Relaxed point defects in K2ZnP2Cd (Pmmn)

Each is one defect in a periodic cell, named by the atoms that it adds and removes. Nearby atoms may have rearranged, and its site needn't be the most stable one. Unless it was free, the lattice is the bulk crystal's, which may come from another functional.

One P vacancy (Cd8K16P15Zn8, charge +3), relaxed in r2SCAN:
47
Lattice="-8.4258 0 -7.3493 -8.4258 0 7.3493 0 10.0814 -7.3493" pbc="T T T"
K -7.372 10.03 -13.034
P -9.478 7.713 -11.773
Cd -7.377 7.685 -10.403
K -9.454 5.14 -9.18
K -13.714 9.975 -9.182
K -9.547 10.024 -9.107
K -5.199 10.025 -9.106
Zn -7.365 2.518 -8.044
P -11.587 7.556 -7.891
P -7.375 7.626 -7.886
P -3.16 7.556 -7.892
P -9.422 2.513 -6.924
Zn -9.478 7.527 -6.767
Zn -5.279 7.525 -6.768
Zn -13.702 7.582 -6.764
K -7.373 5.085 -5.687
K -11.681 5.213 -5.584
K -3.06 5.215 -5.591
K -11.489 9.903 -5.586
K -3.263 9.9 -5.586
K -7.372 9.868 -5.423
Cd -9.917 2.513 -4.576
Cd -4.833 2.521 -4.573
P -9.475 7.409 -4.426
P -5.269 7.402 -4.427
P -13.695 7.706 -4.424
Cd -13.683 2.516 -4.267
Cd -7.373 7.429 -3.052
Cd -11.587 7.559 -3.066
Cd -3.163 7.556 -3.065
P -11.584 2.521 -2.866
P -3.168 2.516 -2.859
K -13.716 5.143 -1.835
K -9.547 5.093 -1.76
K -5.196 5.09 -1.755
K -9.456 9.973 -1.833
Zn -11.615 2.517 -0.566
Zn -3.119 2.519 -0.557
P -7.373 7.489 -0.534
Zn -7.372 2.518 0.092
P -13.738 2.524 0.423
P -9.554 2.523 0.561
P -5.192 2.517 0.56
Zn -9.477 7.587 0.585
K -7.376 5.247 1.928
Cd -9.492 2.515 3.086
P -7.376 2.515 4.384

One P vacancy (Cd8K16P15Zn8, charge +2, atomic moments summing to 0.4 μB), relaxed in r2SCAN:
47
Lattice="-8.4258 0 -7.3493 -8.4258 0 7.3493 0 10.0814 -7.3493" pbc="T T T"
K -7.371 10.017 -13.026
P -9.479 7.648 -11.771
Cd -7.376 7.647 -10.403
K -9.465 5.109 -9.174
K -13.706 10.006 -9.176
K -9.518 10.045 -9.123
K -5.23 10.049 -9.124
Zn -7.364 2.518 -8.025
P -11.585 7.557 -7.885
P -7.373 7.623 -7.882
P -3.159 7.555 -7.886
P -9.435 2.512 -6.898
Zn -13.692 7.559 -6.76
Zn -9.484 7.56 -6.759
Zn -5.268 7.559 -6.762
K -7.371 5.098 -5.679
K -11.607 5.13 -5.568
K -3.139 5.129 -5.572
K -11.567 9.988 -5.568
K -3.19 9.983 -5.571
K -7.375 9.924 -5.447
Cd -9.551 2.513 -4.423
Cd -5.207 2.52 -4.413
P -9.476 7.474 -4.423
P -5.269 7.468 -4.425
P -13.695 7.64 -4.424
Cd -13.671 2.516 -4.28
Cd -7.374 7.466 -3.053
Cd -11.589 7.558 -3.063
Cd -3.164 7.555 -3.063
P -11.528 2.523 -2.93
P -3.223 2.508 -2.918
K -13.707 5.109 -1.828
K -9.513 5.069 -1.78
K -5.228 5.065 -1.774
K -9.462 10.003 -1.827
Zn -11.62 2.52 -0.615
Zn -3.111 2.515 -0.606
P -7.372 7.492 -0.53
Zn -7.37 2.521 -0.041
P -13.723 2.522 0.45
P -9.542 2.522 0.535
P -5.199 2.517 0.534
Zn -9.484 7.56 0.591
K -7.376 5.193 1.904
Cd -9.506 2.516 3.077
P -7.375 2.514 4.377

One interstitial P atom (Cd8K16P17Zn8, charge +1, atomic moments summing to 1 μB), loosely relaxed in r2SCAN:
49
Lattice="-8.4258 0 -7.3493 -8.4258 0 7.3493 0 10.0814 -7.3493" pbc="T T T"
P -9.474 8.753 -11.539
Cd -7.299 7.668 -10.348
K -9.479 5.019 -9.047
Zn -7.374 2.575 -7.964
P -3.191 7.613 -7.866
P -11.561 7.602 -7.847
P -7.402 7.595 -7.848
P -9.477 2.535 -6.833
Zn -13.669 7.601 -6.762
Zn -5.301 7.602 -6.761
Zn -9.484 7.613 -6.708
K -7.179 0.143 -5.699
K -3.38 4.975 -5.656
K -7.413 5.049 -5.521
K -11.548 5.053 -5.528
P -1.059 6.706 -4.551
P -13.692 7.614 -4.434
P -9.478 7.606 -4.394
P -5.268 7.612 -4.432
Cd -9.479 2.455 -4.297
Cd -13.679 2.56 -4.288
Cd -5.275 2.563 -4.285
Cd -11.593 7.603 -3.044
Cd -7.37 7.603 -3.042
Cd -3.239 7.663 -2.999
P -11.583 2.59 -2.93
P -7.378 2.573 -2.931
P -3.16 2.578 -2.944
K -13.678 0.096 -1.806
K -5.275 0.093 -1.809
K -9.476 5.031 -1.847
K -13.719 5.064 -1.82
K -5.239 5.062 -1.816
K -9.477 0.199 -1.504
Zn -11.586 2.596 -0.598
Zn -7.359 2.588 -0.599
Zn -3.148 2.574 -0.616
P -7.349 7.607 -0.515
P -13.698 2.569 0.511
P -5.256 2.563 0.51
P -9.477 2.652 0.536
Zn -9.488 7.485 0.462
K -3.351 0.141 1.65
K -7.155 4.972 1.699
K -11.562 0.079 1.838
K -7.396 0.076 1.836
Cd -9.474 2.652 3.057
P -7.37 2.566 4.409
K -9.478 0.072 5.551

One interstitial P atom (Cd8K16P17Zn8, charge +3), loosely relaxed in r2SCAN:
49
Lattice="-8.4258 0 -7.3493 -8.4258 0 7.3493 0 10.0814 -7.3493" pbc="T T T"
P -9.418 7.464 -11.737
Cd -7.312 7.542 -10.433
K -9.474 4.96 -9.111
P -7.195 7.592 -7.957
Zn -7.368 2.519 -7.919
P -3.156 7.573 -7.766
P -11.579 7.949 -7.751
Zn -13.956 7.68 -6.911
Zn -9.205 7.694 -6.936
P -9.467 2.45 -6.806
Zn -5.228 7.565 -6.703
P -11.551 7.116 -5.719
K -7.382 0.093 -5.554
K -3.157 4.941 -5.556
K -7.402 4.962 -5.568
K -11.607 4.299 -5.399
P -13.535 7.751 -4.591
P -9.627 7.819 -4.606
P -5.327 7.452 -4.389
Cd -5.279 2.575 -4.284
Cd -13.754 2.392 -4.246
Cd -9.42 2.406 -4.249
Cd -3.162 7.551 -3.166
Cd -7.431 7.551 -3.076
P -11.588 2.357 -2.909
P -7.355 2.573 -2.902
P -3.162 2.579 -2.928
Cd -11.586 7.652 -2.843
K -13.752 0.104 -1.79
K -9.414 0.11 -1.801
K -5.278 0.13 -1.787
K -13.666 4.916 -1.762
K -9.511 4.918 -1.755
K -5.279 4.964 -1.761
Zn -11.583 2.486 -0.587
Zn -7.374 2.52 -0.575
Zn -3.159 2.467 -0.616
P -7.54 7.589 -0.596
P -5.285 2.437 0.54
P -13.702 2.541 0.537
P -9.474 2.533 0.536
Zn -9.518 7.565 0.648
K -7.358 0.097 1.778
K -3.161 0.054 1.802
K -11.6 0.321 1.849
K -7.349 4.951 1.78
Cd -9.466 2.564 3.065
P -7.397 2.554 4.451
K -9.469 0.129 5.575

One interstitial P atom (Cd8K16P17Zn8, charge -3), relaxed in r2SCAN:
49
Lattice="-8.4258 0 -7.3493 -8.4258 0 7.3493 0 10.0814 -7.3493" pbc="T T T"
P -9.489 9.277 -11.725
Cd -7.715 7.616 -10.642
K -13.505 10.07 -9.249
K -5.451 10.074 -9.234
K -9.473 5.056 -8.867
Zn -7.372 2.551 -7.998
P -11.516 7.61 -7.912
P -7.445 7.622 -7.912
P -3.198 7.617 -7.786
P -9.475 2.617 -6.834
Zn -13.583 7.625 -6.762
Zn -5.386 7.611 -6.759
Zn -9.483 7.62 -6.692
Zn -1.056 7.617 -6.239
K -7.04 0.101 -5.787
K -3.493 5.053 -5.785
K -11.467 5.023 -5.45
K -7.506 5.013 -5.449
P -1.046 5.951 -4.378
P -13.718 7.64 -4.404
P -5.243 7.587 -4.406
Cd -9.487 1.954 -4.306
Cd -13.69 2.574 -4.263
Cd -5.264 2.572 -4.263
P -9.48 7.615 -4.344
Cd -2.824 7.611 -3.291
P -3.135 2.393 -2.957
P -11.561 2.784 -2.957
P -7.398 2.751 -2.958
Cd -11.633 7.626 -2.974
Cd -7.33 7.607 -2.977
K -13.877 5.163 -1.9
K -5.079 5.154 -1.885
K -9.478 5.145 -1.682
K -9.484 0.1 -1.518
Zn -3.142 2.548 -0.648
Zn -11.571 2.607 -0.647
Zn -7.38 2.597 -0.648
P -7.334 7.615 -0.441
P -9.478 2.535 0.518
P -13.69 2.578 0.493
P -5.264 2.574 0.492
K -3.506 0.09 1.558
K -7.03 5.055 1.551
K -11.457 0.135 1.894
K -7.495 0.126 1.897
Cd -9.47 3.199 3.047
P -7.395 2.362 4.391
K -9.475 0.005 5.671

One interstitial P atom (Cd8K16P17Zn8, charge -2, atomic moments summing to 0.5 μB), relaxed in r2SCAN:
49
Lattice="-8.4258 0 -7.3493 -8.4258 0 7.3493 0 10.0814 -7.3493" pbc="T T T"
P -9.485 9.06 -11.735
Cd -7.6 7.615 -10.566
K -13.552 10.079 -9.225
K -9.473 5.039 -8.914
Zn -7.369 2.563 -7.982
P -11.535 7.611 -7.899
P -7.426 7.618 -7.903
P -3.18 7.619 -7.802
P -9.477 2.581 -6.835
Zn -13.615 7.62 -6.758
Zn -5.355 7.613 -6.759
Zn -9.481 7.617 -6.705
Zn -1.054 7.618 -6.4
K -7.081 0.105 -5.752
K -3.456 5.048 -5.755
K -7.468 5.049 -5.471
K -11.497 5.054 -5.471
P -1.049 6.168 -4.391
P -13.698 7.632 -4.407
P -9.481 7.619 -4.361
P -5.258 7.599 -4.409
Cd -9.48 2.152 -4.305
Cd -13.69 2.575 -4.279
Cd -5.264 2.574 -4.277
Cd -2.937 7.614 -3.211
Cd -11.615 7.623 -2.983
Cd -7.347 7.611 -2.988
P -3.147 2.462 -2.946
P -11.575 2.697 -2.943
P -7.386 2.686 -2.945
K -5.407 -0.001 -1.868
K -5.126 5.147 -1.867
K -13.829 5.152 -1.876
K -9.48 5.129 -1.709
K -9.484 0.112 -1.567
Zn -11.581 2.587 -0.629
Zn -7.372 2.584 -0.63
Zn -3.152 2.557 -0.631
P -7.351 7.615 -0.459
P -13.693 2.575 0.501
P -9.479 2.567 0.515
P -5.265 2.572 0.5
K -3.458 0.101 1.596
K -7.072 5.046 1.593
K -11.491 0.102 1.877
K -7.464 0.097 1.878
Cd -9.476 3.009 3.043
P -7.385 2.452 4.403
K -9.475 0.02 5.639

P in place of one K atom (Cd8K15P17Zn8, charge +4), loosely relaxed in r2SCAN:
48
Lattice="-8.4258 0 -7.3493 -8.4258 0 7.3493 0 10.0814 -7.3493" pbc="T T T"
P -8.188 9.349 -13.411
P -9.352 8.111 -11.998
Cd -7.303 7.576 -10.44
K -5.414 10.047 -9.309
K -9.46 4.925 -9.034
P -3.334 7.52 -7.951
P -7.44 7.51 -7.908
P -11.531 7.556 -7.91
Zn -5.377 7.566 -6.784
Zn -13.553 7.649 -6.694
Zn -9.475 7.566 -6.738
P -8.697 1.25 -6.44
K -11.59 4.958 -5.527
K -7.304 5.045 -5.478
K -3.2 5.043 -5.548
P -13.668 7.379 -4.44
P -9.478 7.573 -4.404
P -5.214 7.65 -4.43
Cd -5.296 2.473 -4.336
Cd -13.696 2.531 -4.18
Cd -9.335 2.204 -4.113
Cd -7.364 7.838 -3.169
Cd -11.604 7.516 -3.105
Cd -3.137 7.834 -3.064
P -11.511 2.453 -2.979
P -3.12 2.602 -3.009
P -7.282 2.765 -2.878
K -9.531 5.034 -1.929
K -5.284 5.253 -1.9
K -13.548 0.052 -1.752
K -13.717 4.997 -1.787
K -9.394 0.049 -1.608
Zn -3.816 2.568 -0.924
Zn -15.479 2.194 -0.564
Zn -11.488 2.578 -0.637
Zn -7.408 2.654 -0.583
P -7.436 8.009 -0.296
Zn -9.765 7.541 0.405
P -13.514 2.616 0.526
P -9.454 2.67 0.531
P -5.397 2.62 0.617
K -3.335 0.118 1.64
K -7.386 0.086 1.709
K -11.6 0.053 1.799
K -7.381 5.118 1.757
Cd -9.383 2.558 3.028
P -7.374 2.488 4.512
K -9.641 0.068 5.409

P in place of one K atom (Cd8K15P17Zn8, charge -2), relaxed in r2SCAN:
48
Lattice="-8.4258 0 -7.3493 -8.4258 0 7.3493 0 10.0814 -7.3493" pbc="T T T"
Cd -7.373 7.66 -10.538
K -9.423 4.997 -9.268
K -13.769 10.045 -9.128
K -9.69 9.954 -9.091
K -5.05 9.954 -9.091
Zn -7.369 2.465 -8
P -7.375 7.552 -7.959
P -11.611 7.541 -7.891
P -3.135 7.544 -7.889
P -9.468 2.614 -6.912
Zn -9.486 7.558 -6.8
Zn -5.271 7.56 -6.802
Zn -13.744 7.515 -6.741
K -7.376 5.112 -5.756
K -7.374 10.076 -5.699
K -11.486 4.955 -5.554
K -3.263 4.957 -5.56
K -11.792 10.049 -5.551
K -2.948 10.05 -5.559
P -9.473 7.636 -4.469
P -5.269 7.643 -4.47
Cd -13.669 2.422 -4.409
Cd -9.365 2.412 -4.356
Cd -5.374 2.418 -4.36
P -13.663 7.264 -4.443
P -1.078 7.258 -4.442
P -7.364 1.258 -3.143
Cd -11.568 7.516 -3.092
Cd -7.373 7.456 -3.09
Cd -3.178 7.517 -3.097
P -11.571 2.419 -3.018
P -3.174 2.444 -3.018
P -7.377 3.581 -3.032
K -13.742 4.993 -1.919
K -9.402 10.05 -1.776
K -9.685 5.067 -1.706
K -5.063 5.063 -1.701
Zn -7.371 2.425 -0.897
Zn -11.62 2.473 -0.677
Zn -3.116 2.483 -0.676
P -7.371 7.505 -0.559
P -9.492 2.44 0.402
P -5.254 2.44 0.398
P -13.7 2.609 0.433
Zn -9.433 7.516 0.607
K -7.37 4.901 1.643
Cd -9.495 2.431 2.943
P -7.37 2.422 4.328

P in place of one K atom (Cd8K15P17Zn8, charge -4), relaxed in r2SCAN:
48
Lattice="-8.4258 0 -7.3493 -8.4258 0 7.3493 0 10.0814 -7.3493" pbc="T T T"
Cd -7.365 8.186 -10.639
K -9.326 5.062 -9.292
K -13.849 9.949 -9.197
K -9.754 9.98 -9.001
K -4.975 9.99 -8.995
Zn -7.367 2.449 -8.031
P -7.374 7.535 -7.963
P -11.608 7.548 -7.879
P -3.139 7.552 -7.881
P -9.429 2.584 -6.886
Zn -9.472 7.568 -6.763
Zn -5.286 7.573 -6.767
Zn -13.749 7.492 -6.705
K -7.38 5.096 -5.9
K -11.407 4.928 -5.508
K -3.34 4.94 -5.52
Cd -13.633 2.413 -4.436
P -13.692 7.154 -4.419
P -1.051 7.176 -4.416
P -9.452 7.739 -4.439
P -5.294 7.714 -4.444
Cd -9.107 2.446 -4.218
Cd -5.633 2.453 -4.222
P -7.362 0.765 -3.219
P -7.381 4.132 -3.06
Cd -7.38 6.91 -3.066
Cd -11.579 7.514 -3.123
Cd -3.171 7.516 -3.121
P -11.533 2.415 -3.03
P -3.211 2.474 -3.031
K -13.83 5.05 -1.945
K -9.326 9.956 -1.85
K -9.816 5.028 -1.609
K -4.938 5.032 -1.617
Zn -7.368 2.403 -1.272
Zn -11.674 2.465 -0.671
Zn -3.058 2.487 -0.676
P -7.375 7.569 -0.522
P -5.239 2.449 0.36
P -9.505 2.451 0.364
P -13.737 2.596 0.461
Zn -9.431 7.495 0.647
K -7.37 4.885 1.618
K -7.375 -0.001 1.65
K -11.934 0.011 1.85
K -2.811 0.003 1.837
Cd -9.53 2.437 2.919
P -7.369 2.41 4.287

P in place of one K atom (Cd8K15P17Zn8, charge +3, atomic moments summing to 0.5 μB), relaxed in r2SCAN:
48
Lattice="-8.4258 0 -7.3493 -8.4258 0 7.3493 0 10.0814 -7.3493" pbc="T T T"
P -8.01 9.457 -13.323
P -9.329 8.118 -11.969
Cd -7.32 7.558 -10.44
K -5.431 10.033 -9.322
K -9.46 4.93 -9.035
P -11.539 7.546 -7.916
P -7.427 7.503 -7.905
P -3.302 7.546 -7.933
Zn -5.359 7.564 -6.765
Zn -13.605 7.62 -6.715
Zn -9.479 7.568 -6.741
P -8.852 1.275 -6.541
K -3.185 5.061 -5.562
K -11.591 4.969 -5.524
K -7.309 5.068 -5.471
P -13.662 7.363 -4.441
P -9.472 7.579 -4.41
P -5.239 7.649 -4.413
Cd -5.307 2.484 -4.347
Cd -9.326 2.206 -4.17
Cd -13.692 2.532 -4.175
Cd -11.6 7.517 -3.095
Cd -7.38 7.832 -3.084
Cd -3.121 7.815 -3.089
P -11.501 2.477 -2.981
P -3.128 2.611 -3.016
P -7.294 2.777 -2.887
K -9.527 5.045 -1.909
K -5.269 5.238 -1.898
K -13.553 0.052 -1.755
K -13.717 5.007 -1.778
K -9.398 0.04 -1.647
Zn -3.794 2.524 -0.916
Zn -11.489 2.576 -0.637
Zn -7.401 2.638 -0.593
Zn -15.529 2.194 -0.539
P -7.436 7.99 -0.336
P -13.527 2.606 0.516
P -9.449 2.647 0.529
Zn -9.715 7.605 0.45
P -5.393 2.593 0.616
K -7.383 0.058 1.725
K -3.341 0.093 1.674
K -11.625 0.032 1.784
K -7.385 5.12 1.751
Cd -9.379 2.549 3.027
P -7.374 2.507 4.511
K -9.651 0.046 5.372

P in place of one K atom (Cd8K15P17Zn8, charge -3, atomic moments summing to 0.5 μB), relaxed in r2SCAN:
48
Lattice="-8.4258 0 -7.3493 -8.4258 0 7.3493 0 10.0814 -7.3493" pbc="T T T"
Cd -7.371 8.086 -10.598
K -9.349 5.049 -9.296
K -13.824 9.983 -9.178
K -9.763 9.985 -9.018
K -4.973 9.991 -9.016
Zn -7.367 2.454 -8.013
P -7.375 7.569 -7.971
P -11.607 7.542 -7.887
P -3.142 7.544 -7.886
P -9.446 2.595 -6.892
Zn -9.475 7.565 -6.783
Zn -5.285 7.566 -6.786
Zn -13.742 7.51 -6.731
K -7.377 5.097 -5.852
K -7.376 10.066 -5.681
K -11.448 4.936 -5.529
K -3.3 4.939 -5.536
K -11.866 10.076 -5.525
K -2.871 10.075 -5.532
P -9.463 7.647 -4.456
P -5.281 7.639 -4.458
Cd -13.652 2.416 -4.426
P -13.684 7.251 -4.435
P -1.056 7.254 -4.429
Cd -9.206 2.426 -4.269
Cd -5.533 2.428 -4.273
P -7.364 0.924 -3.166
Cd -7.374 7.094 -3.078
Cd -11.577 7.513 -3.11
Cd -3.171 7.514 -3.113
P -11.55 2.419 -3.033
P -3.193 2.459 -3.031
P -7.378 3.908 -3.044
K -13.812 5.041 -1.949
K -9.347 9.986 -1.827
K -9.776 5.032 -1.651
K -4.977 5.033 -1.649
Zn -7.368 2.4 -1.1
Zn -11.655 2.469 -0.678
Zn -3.078 2.488 -0.677
P -7.375 7.509 -0.543
P -9.495 2.449 0.378
P -5.249 2.447 0.378
P -13.719 2.593 0.455
Zn -9.44 7.504 0.622
K -7.37 4.907 1.651
Cd -9.512 2.431 2.926
P -7.371 2.414 4.309

P in place of one Cd atom (Cd7K16P17Zn8, charge +3), relaxed in r2SCAN:
48
Lattice="-8.4258 0 -7.3493 -8.4258 0 7.3493 0 10.0814 -7.3493" pbc="T T T"
P -9.475 7.555 -11.864
Cd -7.37 7.559 -10.433
K -9.457 4.954 -9.138
Zn -7.371 2.517 -7.952
P -7.373 7.561 -7.879
P -11.472 7.56 -7.831
P -3.282 7.557 -7.827
P -9.478 2.511 -6.829
Zn -13.57 7.563 -6.841
Zn -9.371 7.565 -6.726
Zn -5.387 7.562 -6.713
K -7.375 0.056 -5.562
K -11.592 4.949 -5.559
K -3.161 4.946 -5.562
K -7.373 4.913 -5.536
P -13.692 7.564 -4.522
Cd -13.69 2.535 -4.296
Cd -9.478 2.506 -4.296
Cd -5.266 2.502 -4.296
P -9.239 7.56 -4.188
P -5.505 7.556 -4.191
P -7.376 7.559 -3.084
Cd -11.669 7.56 -3.005
Cd -3.089 7.555 -3.007
P -11.585 2.526 -2.938
P -7.373 2.525 -2.936
P -3.161 2.52 -2.937
K -13.675 0.11 -1.822
K -9.452 0.083 -1.794
K -5.291 0.084 -1.786
K -9.496 4.932 -1.815
K -5.255 4.927 -1.811
K -13.719 4.953 -1.79
P -7.377 7.56 -0.907
Zn -11.583 2.516 -0.602
Zn -7.369 2.518 -0.599
Zn -3.157 2.517 -0.597
P -13.695 2.502 0.519
P -9.478 2.531 0.519
P -5.267 2.521 0.521
Zn -9.626 7.56 0.524
K -11.589 0.087 1.784
K -7.375 0.127 1.812
K -3.155 0.089 1.79
K -7.373 4.979 1.786
Cd -9.478 2.534 3.054
P -7.373 2.513 4.41
K -9.492 0.108 5.541

P in place of one Cd atom (Cd7K16P17Zn8, charge +2, atomic moments summing to 0.5 μB), loosely relaxed in r2SCAN:
48
Lattice="-8.4258 0 -7.3493 -8.4258 0 7.3493 0 10.0814 -7.3493" pbc="T T T"
P -9.484 7.551 -11.862
Cd -7.375 7.564 -10.432
K -9.467 4.979 -9.137
Zn -7.372 2.523 -7.953
P -7.372 7.558 -7.874
P -11.469 7.556 -7.825
P -3.273 7.57 -7.823
P -9.481 2.506 -6.831
Zn -13.585 7.562 -6.848
Zn -9.37 7.558 -6.686
Zn -5.383 7.561 -6.681
K -7.373 0.026 -5.595
K -11.576 4.963 -5.557
K -3.174 4.965 -5.559
K -7.374 4.934 -5.497
P -13.686 7.565 -4.516
Cd -9.479 2.479 -4.302
Cd -5.266 2.478 -4.304
Cd -13.693 2.552 -4.304
P -9.26 7.48 -4.196
P -5.487 7.482 -4.202
P -7.378 7.792 -3.074
Cd -11.644 7.569 -3.009
Cd -3.115 7.566 -3.013
P -11.588 2.518 -2.94
P -7.375 2.459 -2.941
P -3.161 2.516 -2.941
K -13.709 0.1 -1.827
K -9.465 0.057 -1.783
K -5.285 0.059 -1.783
K -9.452 4.95 -1.836
K -5.295 4.947 -1.836
K -13.709 4.977 -1.781
P -7.374 7.504 -0.847
Zn -11.582 2.517 -0.607
Zn -7.37 2.512 -0.608
Zn -3.158 2.517 -0.607
P -13.695 2.502 0.516
P -9.48 2.527 0.515
P -5.27 2.525 0.517
Zn -9.592 7.562 0.506
K -11.572 0.062 1.791
K -7.372 0.106 1.831
K -3.174 0.064 1.792
K -7.373 5.003 1.76
Cd -9.478 2.553 3.044
P -7.375 2.576 4.41
K -9.465 0.101 5.523

P in place of one Zn atom (Cd8K16P17Zn7, charge +3), relaxed in r2SCAN:
48
Lattice="-8.4258 0 -7.3493 -8.4258 0 7.3493 0 10.0814 -7.3493" pbc="T T T"
K -7.368 9.987 -12.953
P -9.479 7.607 -11.765
Cd -7.372 7.595 -10.404
K -9.443 5.124 -9.161
K -13.727 9.996 -9.157
K -5.221 9.976 -9.155
K -9.52 9.975 -9.14
Zn -7.369 2.524 -7.935
P -11.583 7.558 -7.871
P -7.371 7.594 -7.875
P -3.158 7.557 -7.87
P -9.454 2.515 -6.751
Zn -13.691 7.565 -6.756
Zn -9.482 7.56 -6.755
Zn -5.267 7.562 -6.757
K -7.373 5.133 -5.601
K -11.572 5.128 -5.542
K -3.163 5.129 -5.546
K -7.372 9.942 -5.522
K -11.595 9.991 -5.54
K -3.154 9.991 -5.546
P -9.478 7.545 -4.418
P -5.265 7.514 -4.416
P -13.691 7.574 -4.418
Cd -13.776 2.515 -4.3
Cd -9.525 2.506 -4.241
Cd -5.212 2.525 -4.248
Cd -7.374 7.522 -3.054
Cd -11.586 7.557 -3.056
Cd -3.161 7.559 -3.055
P -11.638 2.516 -2.978
P -3.107 2.524 -2.982
P -7.366 2.51 -2.705
K -13.723 5.121 -1.808
K -9.513 5.141 -1.802
K -5.223 5.142 -1.79
K -9.444 9.996 -1.813
Zn -11.735 2.516 -0.691
Zn -2.994 2.517 -0.697
P -7.371 2.519 -0.582
P -7.372 7.523 -0.524
P -9.32 2.522 0.422
P -5.43 2.52 0.417
P -13.716 2.522 0.595
Zn -9.481 7.562 0.593
K -7.372 5.179 1.825
Cd -9.389 2.518 3.043
P -7.373 2.514 4.454

K in place of one P atom (Cd8K17P15Zn8, charge +2), relaxed in r2SCAN:
48
Lattice="-8.4258 0 -7.3493 -8.4258 0 7.3493 0 10.0814 -7.3493" pbc="T T T"
K -7.372 10 -13.198
P -9.495 7.717 -11.763
Cd -7.373 7.804 -10.412
K -9.451 5.131 -9.216
K -13.764 10.012 -9.222
K -10.011 9.895 -9.12
K -4.736 9.886 -9.119
Zn -7.356 2.551 -8.11
P -11.617 7.461 -7.896
P -3.127 7.457 -7.896
P -7.375 7.857 -7.912
P -9.442 2.526 -6.982
Zn -13.687 7.524 -6.752
Zn -9.507 7.612 -6.786
Zn -5.249 7.616 -6.79
K -7.37 5.215 -5.852
K -11.517 5.017 -5.599
K -3.229 5.019 -5.598
K -7.379 9.94 -5.4
P -9.455 7.479 -4.462
P -5.287 7.483 -4.464
Cd -9.082 2.616 -4.448
Cd -5.684 2.62 -4.44
P -13.674 7.702 -4.415
Cd -13.582 2.532 -4.271
P -11.346 2.567 -3.058
Cd -11.531 7.448 -3.108
Cd -7.372 7.417 -3.062
Cd -3.217 7.453 -3.109
P -3.41 2.547 -3.036
K -7.37 1.196 -1.923
K -13.715 5.126 -1.873
K -9.402 10.007 -1.871
K -9.453 5.017 -1.759
K -5.283 5.013 -1.752
Zn -11.658 2.582 -0.763
Zn -3.064 2.572 -0.752
P -7.372 7.435 -0.536
P -13.708 2.538 0.37
P -9.574 2.471 0.537
P -5.17 2.459 0.523
Zn -7.371 2.75 0.515
Zn -9.491 7.529 0.598
K -11.668 0.019 1.784
K -3.085 0.021 1.784
K -7.378 5.349 2.061
Cd -9.605 2.531 3.098
P -7.376 2.564 4.283

K in place of one P atom (Cd8K17P15Zn8, charge +4), relaxed in r2SCAN:
48
Lattice="-8.4258 0 -7.3493 -8.4258 0 7.3493 0 10.0814 -7.3493" pbc="T T T"
K -7.368 9.998 -13.205
P -9.48 7.825 -11.76
Cd -7.377 7.811 -10.391
K -9.428 5.171 -9.208
K -13.737 9.947 -9.213
K -9.77 9.894 -9
K -4.979 9.9 -9.001
Zn -7.36 2.535 -8.103
P -11.599 7.505 -7.877
P -3.149 7.508 -7.878
P -7.376 7.687 -7.882
P -9.411 2.52 -6.986
Zn -5.278 7.5 -6.752
Zn -13.706 7.586 -6.753
Zn -9.481 7.502 -6.747
K -7.374 5.094 -5.75
K -11.726 5.232 -5.576
K -3.014 5.233 -5.584
K -11.467 9.886 -5.578
K -3.289 9.88 -5.58
K -7.372 9.829 -5.401
Cd -10.015 2.541 -4.686
Cd -4.732 2.553 -4.678
P -9.473 7.345 -4.418
P -5.27 7.333 -4.423
P -13.694 7.812 -4.411
Cd -13.672 2.517 -4.281
Cd -7.372 7.361 -3.05
Cd -11.578 7.534 -3.07
Cd -3.173 7.527 -3.07
P -11.565 2.478 -2.886
P -3.185 2.474 -2.879
K -7.38 1.905 -2.698
K -13.738 5.173 -1.862
K -9.431 9.945 -1.863
K -9.593 5.132 -1.727
K -5.148 5.123 -1.723
Zn -11.619 2.56 -0.595
Zn -3.107 2.559 -0.587
P -7.373 7.433 -0.534
Zn -7.368 2.603 0.326
P -13.74 2.533 0.362
P -9.565 2.498 0.545
P -5.173 2.486 0.543
Zn -9.473 7.597 0.595
K -7.38 5.339 2.014
Cd -9.505 2.515 3.073
P -7.376 2.527 4.337

K in place of one P atom (Cd8K17P15Zn8, charge -2), relaxed in r2SCAN:
48
Lattice="-8.4258 0 -7.3493 -8.4258 0 7.3493 0 10.0814 -7.3493" pbc="T T T"
K -7.28 10.049 -13.197
Cd -7.438 7.939 -10.48
K -9.488 5.014 -9.24
K -4.707 9.926 -9.238
K -10.057 9.974 -9.2
Zn -7.362 2.572 -8.069
P -11.62 7.484 -7.912
P -3.121 7.474 -7.925
P -7.382 7.795 -7.949
P -9.398 2.607 -6.881
Zn -13.714 7.54 -6.781
Zn -9.505 7.67 -6.814
Zn -5.242 7.679 -6.825
K -7.444 5.221 -5.828
K -11.448 4.906 -5.599
K -3.319 4.903 -5.56
P -1.098 7.427 -4.472
P -9.459 7.611 -4.488
P -5.278 7.642 -4.506
P -13.69 7.613 -4.44
Cd -13.566 2.533 -4.336
Cd -8.958 2.149 -4.242
Cd -5.923 2.88 -4.196
Cd -11.538 7.414 -3.144
Cd -3.224 7.442 -3.131
Cd -7.358 7.512 -3.108
P -3.33 2.547 -2.98
P -11.423 2.673 -3.006
K -13.748 0.067 -1.908
K -9.45 4.994 -1.859
K -13.708 5.055 -1.833
K -5.205 5.037 -1.74
K -7.332 1.136 -1.559
Zn -11.651 2.522 -0.645
Zn -3.072 2.507 -0.632
P -7.364 7.669 -0.593
Zn -7.364 3.544 -0.108
P -9.592 2.229 0.504
P -5.133 2.229 0.508
P -13.753 2.55 0.458
Zn -9.458 7.466 0.553
K -11.793 0.101 1.817
K -7.36 0.095 1.828
K -2.922 0.05 1.836
K -7.337 5.217 2.234
Cd -9.61 2.439 3.022
P -7.376 2.562 4.292
K -9.415 0.027 5.511
